Relaxed structures from a DFT study of cyclo[CH2CH2CH2CHCHCH] adsorbed on Ir(211)

They can include metastable forms and reference structures, such as a clean host or a free molecule. Learned potentials proposed many of the starting structures, and made any amorphous part.

A slab (C6H9Ir72), relaxed in rev-vdW-DF2 with the first 36 atoms held:
87
Lattice="10.5678 0 0 -2.1136 10.3543 0 0 0 25" pbc="T T F"
Ir 9.511 0.863 6
Ir 7.397 2.589 6
Ir 5.284 4.314 6
Ir 3.17 6.04 6
Ir 1.057 7.766 6
Ir -1.057 9.492 6
Ir 3.523 0 6.788
Ir 1.409 1.726 6.788
Ir -0.705 3.451 6.788
Ir 7.75 5.177 6.788
Ir 5.636 6.903 6.788
Ir 3.523 8.629 6.788
Ir 5.988 0.863 7.575
Ir 3.875 2.589 7.575
Ir 1.761 4.314 7.575
Ir -0.352 6.04 7.575
Ir 8.102 7.766 7.575
Ir 5.988 9.492 7.575
Ir 0 0 8.363
Ir 8.454 1.726 8.363
Ir 6.341 3.451 8.363
Ir 4.227 5.177 8.363
Ir 2.114 6.903 8.363
Ir 0 8.629 8.363
Ir 2.466 0.863 9.151
Ir 0.352 2.589 9.151
Ir 8.806 4.314 9.151
Ir 6.693 6.04 9.151
Ir 4.579 7.766 9.151
Ir 2.466 9.492 9.151
Ir 7.045 0 9.938
Ir 4.932 1.726 9.938
Ir 2.818 3.451 9.938
Ir 0.705 5.177 9.938
Ir -1.409 6.903 9.938
Ir 7.045 8.629 9.938
Ir 9.497 0.846 10.719
Ir 7.381 2.571 10.717
Ir 5.271 4.29 10.718
Ir 3.153 6.019 10.72
Ir 1.036 7.748 10.718
Ir -1.071 9.472 10.717
Ir 1.389 1.706 11.46
Ir 9.848 3.428 11.46
Ir 7.735 5.154 11.455
Ir 5.615 6.876 11.457
Ir 3.5 8.602 11.457
Ir 1.39 10.335 11.455
Ir 5.988 0.876 12.26
Ir 3.864 2.61 12.28
Ir 1.771 4.327 12.282
Ir -0.329 6.034 12.28
Ir 8.115 7.768 12.259
Ir 5.996 9.501 12.252
Ir 0.001 0.001 13.149
Ir 8.455 1.727 13.148
Ir 6.34 3.456 13.15
Ir 4.227 5.182 13.133
Ir 2.118 6.903 13.133
Ir 0.005 8.629 13.15
Ir 2.458 0.837 13.772
Ir 0.339 2.572 13.775
Ir 8.784 4.302 13.772
Ir 6.675 6.028 13.775
Ir 4.575 7.759 13.777
Ir 2.458 9.471 13.775
Ir 4.891 1.627 14.498
Ir 9.071 6.843 14.498
Ir 6.987 8.555 14.501
Ir 4.872 10.282 14.501
Ir 2.798 3.37 14.561
Ir 0.629 5.138 14.561
H 0.163 2.342 16.131
H 2.866 5.655 16.338
C 2.179 4.813 16.446
C 2.75 3.497 16.679
C 0.775 5.109 16.678
H 3.801 3.523 16.996
H 0.59 6.144 16.998
H 2.23 1.454 17.164
C 0.404 2.638 17.181
H 9.445 4.189 17.163
C 1.903 2.474 17.421
C -0.058 4.074 17.42
H -0.164 1.942 17.817
H 2.104 2.603 18.504
H 0.028 4.297 18.503

A slab (C6H9Ir72), relaxed in rev-vdW-DF2 with the first 36 atoms held:
87
Lattice="10.5678 0 0 -2.1136 10.3543 0 0 0 25" pbc="T T F"
Ir 9.511 0.863 6
Ir 7.397 2.589 6
Ir 5.284 4.314 6
Ir 3.17 6.04 6
Ir 1.057 7.766 6
Ir -1.057 9.492 6
Ir 3.523 0 6.788
Ir 1.409 1.726 6.788
Ir -0.705 3.451 6.788
Ir 7.75 5.177 6.788
Ir 5.636 6.903 6.788
Ir 3.523 8.629 6.788
Ir 5.988 0.863 7.575
Ir 3.875 2.589 7.575
Ir 1.761 4.314 7.575
Ir -0.352 6.04 7.575
Ir 8.102 7.766 7.575
Ir 5.988 9.492 7.575
Ir 0 0 8.363
Ir 8.454 1.726 8.363
Ir 6.341 3.451 8.363
Ir 4.227 5.177 8.363
Ir 2.114 6.903 8.363
Ir 0 8.629 8.363
Ir 2.466 0.863 9.151
Ir 0.352 2.589 9.151
Ir 8.806 4.314 9.151
Ir 6.693 6.04 9.151
Ir 4.579 7.766 9.151
Ir 2.466 9.492 9.151
Ir 7.045 0 9.938
Ir 4.932 1.726 9.938
Ir 2.818 3.451 9.938
Ir 0.705 5.177 9.938
Ir -1.409 6.903 9.938
Ir 7.045 8.629 9.938
Ir 9.497 0.843 10.716
Ir 7.383 2.57 10.722
Ir 5.267 4.296 10.716
Ir 3.157 6.015 10.716
Ir 1.039 7.744 10.718
Ir -1.079 9.474 10.716
Ir 1.39 1.706 11.452
Ir 9.845 3.429 11.456
Ir 7.731 5.154 11.456
Ir 5.62 6.881 11.452
Ir 3.502 8.6 11.456
Ir 1.385 10.328 11.456
Ir 5.994 0.87 12.253
Ir 3.876 2.599 12.256
Ir 1.747 4.343 12.291
Ir -0.342 6.052 12.285
Ir 8.132 7.759 12.291
Ir 5.998 9.495 12.256
Ir 0.005 0.007 13.15
Ir 6.338 3.452 13.149
Ir 4.233 5.184 13.149
Ir 2.117 6.905 13.12
Ir 0 8.632 13.12
Ir 8.455 1.723 13.15
Ir 2.457 0.848 13.775
Ir 0.344 2.563 13.776
Ir 8.784 4.287 13.759
Ir 6.669 6.027 13.776
Ir 4.566 7.754 13.775
Ir 2.464 9.489 13.774
Ir 4.871 1.656 14.501
Ir 2.78 3.362 14.499
Ir 6.965 8.573 14.499
Ir 4.876 10.282 14.501
Ir 0.67 5.09 14.571
Ir 9.077 6.846 14.568
H 1.391 8.219 15.655
C 0.902 5.533 16.646
C -0.527 5.783 16.579
C -1.099 7.121 16.645
H 2.82 6.535 16.681
C 1.273 8.057 16.745
H -0.564 9.216 16.719
H 9.37 4.94 16.76
H 1.157 4.567 17.101
C 1.806 6.669 17.093
H 8.471 7.144 17.102
C -0.197 8.252 17.109
H 1.887 8.829 17.235
H 1.906 6.582 18.194
H -0.296 8.307 18.212

A slab (C6H9Ir72), relaxed in rev-vdW-DF2 with the first 36 atoms held:
87
Lattice="10.5678 0 0 -2.1136 10.3543 0 0 0 25" pbc="T T F"
Ir 9.511 0.863 6
Ir 7.397 2.589 6
Ir 5.284 4.314 6
Ir 3.17 6.04 6
Ir 1.057 7.766 6
Ir -1.057 9.492 6
Ir 3.523 0 6.788
Ir 1.409 1.726 6.788
Ir -0.705 3.451 6.788
Ir 7.75 5.177 6.788
Ir 5.636 6.903 6.788
Ir 3.523 8.629 6.788
Ir 5.988 0.863 7.575
Ir 3.875 2.589 7.575
Ir 1.761 4.314 7.575
Ir -0.352 6.04 7.575
Ir 8.102 7.766 7.575
Ir 5.988 9.492 7.575
Ir 0 0 8.363
Ir 8.454 1.726 8.363
Ir 6.341 3.451 8.363
Ir 4.227 5.177 8.363
Ir 2.114 6.903 8.363
Ir 0 8.629 8.363
Ir 2.466 0.863 9.151
Ir 0.352 2.589 9.151
Ir 8.806 4.314 9.151
Ir 6.693 6.04 9.151
Ir 4.579 7.766 9.151
Ir 2.466 9.492 9.151
Ir 7.045 0 9.938
Ir 4.932 1.726 9.938
Ir 2.818 3.451 9.938
Ir 0.705 5.177 9.938
Ir -1.409 6.903 9.938
Ir 7.045 8.629 9.938
Ir 9.489 0.845 10.716
Ir 7.383 2.569 10.716
Ir 5.269 4.296 10.722
Ir 3.154 6.022 10.716
Ir 1.044 7.741 10.716
Ir -1.074 9.47 10.718
Ir 1.385 1.699 11.456
Ir 9.845 3.432 11.452
Ir 7.731 5.154 11.456
Ir 5.618 6.88 11.456
Ir 3.507 8.606 11.452
Ir 1.388 10.325 11.456
Ir 5.998 0.866 12.256
Ir 3.88 2.595 12.252
Ir 1.762 4.325 12.256
Ir -0.366 6.068 12.291
Ir 8.112 7.778 12.285
Ir 6.019 9.484 12.291
Ir 0.001 0.004 13.12
Ir 8.459 1.732 13.149
Ir 6.342 3.449 13.15
Ir 4.224 5.178 13.15
Ir 2.119 6.909 13.149
Ir 0.003 8.63 13.12
Ir 2.464 0.86 13.774
Ir 0.343 2.574 13.775
Ir 8.799 4.289 13.776
Ir 6.671 6.013 13.759
Ir 4.556 7.753 13.776
Ir 2.453 9.48 13.775
Ir 4.876 1.653 14.501
Ir 2.758 3.382 14.501
Ir 0.666 5.087 14.499
Ir 4.851 10.299 14.499
Ir 9.122 6.814 14.57
Ir 6.964 8.574 14.569
H -0.706 9.925 15.659
C -1.236 7.252 16.647
C 7.904 7.522 16.579
C 7.351 8.866 16.646
H 10.029 0.599 16.699
H 0.694 8.226 16.703
C -0.832 9.77 16.748
H 7.223 6.687 16.756
H -0.998 6.282 17.102
C -0.322 8.376 17.104
H 6.352 8.903 17.1
C 8.267 9.989 17.103
H 1.904 0.18 17.239
H -0.235 8.288 18.206
H 8.162 10.058 18.204

A slab (C6H9Ir72), relaxed in rev-vdW-DF2 with the first 36 atoms held:
87
Lattice="10.5678 0 0 -2.1136 10.3543 0 0 0 25" pbc="T T F"
Ir 9.511 0.863 6
Ir 7.397 2.589 6
Ir 5.284 4.314 6
Ir 3.17 6.04 6
Ir 1.057 7.766 6
Ir -1.057 9.492 6
Ir 3.523 0 6.788
Ir 1.409 1.726 6.788
Ir -0.705 3.451 6.788
Ir 7.75 5.177 6.788
Ir 5.636 6.903 6.788
Ir 3.523 8.629 6.788
Ir 5.988 0.863 7.575
Ir 3.875 2.589 7.575
Ir 1.761 4.314 7.575
Ir -0.352 6.04 7.575
Ir 8.102 7.766 7.575
Ir 5.988 9.492 7.575
Ir 0 0 8.363
Ir 8.454 1.726 8.363
Ir 6.341 3.451 8.363
Ir 4.227 5.177 8.363
Ir 2.114 6.903 8.363
Ir 0 8.629 8.363
Ir 2.466 0.863 9.151
Ir 0.352 2.589 9.151
Ir 8.806 4.314 9.151
Ir 6.693 6.04 9.151
Ir 4.579 7.766 9.151
Ir 2.466 9.492 9.151
Ir 7.045 0 9.938
Ir 4.932 1.726 9.938
Ir 2.818 3.451 9.938
Ir 0.705 5.177 9.938
Ir -1.409 6.903 9.938
Ir 7.045 8.629 9.938
Ir 9.495 0.845 10.716
Ir 7.384 2.564 10.716
Ir 5.267 4.293 10.717
Ir 3.149 6.022 10.717
Ir 1.042 7.746 10.716
Ir -1.071 9.474 10.721
Ir 1.39 1.702 11.457
Ir 9.847 3.429 11.453
Ir 7.729 5.149 11.456
Ir 5.612 6.877 11.456
Ir 3.504 8.608 11.453
Ir 1.39 10.332 11.457
Ir 5.975 0.89 12.29
Ir 3.884 2.601 12.286
Ir 1.79 4.307 12.289
Ir -0.342 6.045 12.256
Ir 8.108 7.774 12.252
Ir 5.991 9.502 12.256
Ir 10.564 0 13.15
Ir 8.46 1.732 13.149
Ir 6.344 3.455 13.122
Ir 4.23 5.181 13.123
Ir 2.119 6.91 13.149
Ir 0 8.625 13.15
Ir 2.444 0.836 13.761
Ir 0.327 2.574 13.776
Ir 8.792 4.304 13.774
Ir 6.69 6.037 13.774
Ir 4.572 7.75 13.774
Ir 2.457 9.465 13.777
Ir 0.622 5.121 14.498
Ir 9.101 6.829 14.501
Ir 6.984 8.558 14.501
Ir 4.893 10.264 14.498
Ir 4.897 1.631 14.565
Ir 2.729 3.398 14.565
H 6.482 3.838 15.986
H 4.501 5.436 16.012
C 5.186 2.193 16.6
C 3.754 2.448 16.564
C 3.195 3.791 16.606
H 3.09 1.62 16.824
C 6.105 3.372 16.912
C 4.143 4.944 16.933
H 5.443 1.265 17.125
H 2.229 3.836 17.124
H 6.992 3.003 17.45
H 3.588 5.713 17.492
C 5.363 4.446 17.718
H 6.041 5.29 17.923
H 5.044 4.035 18.693
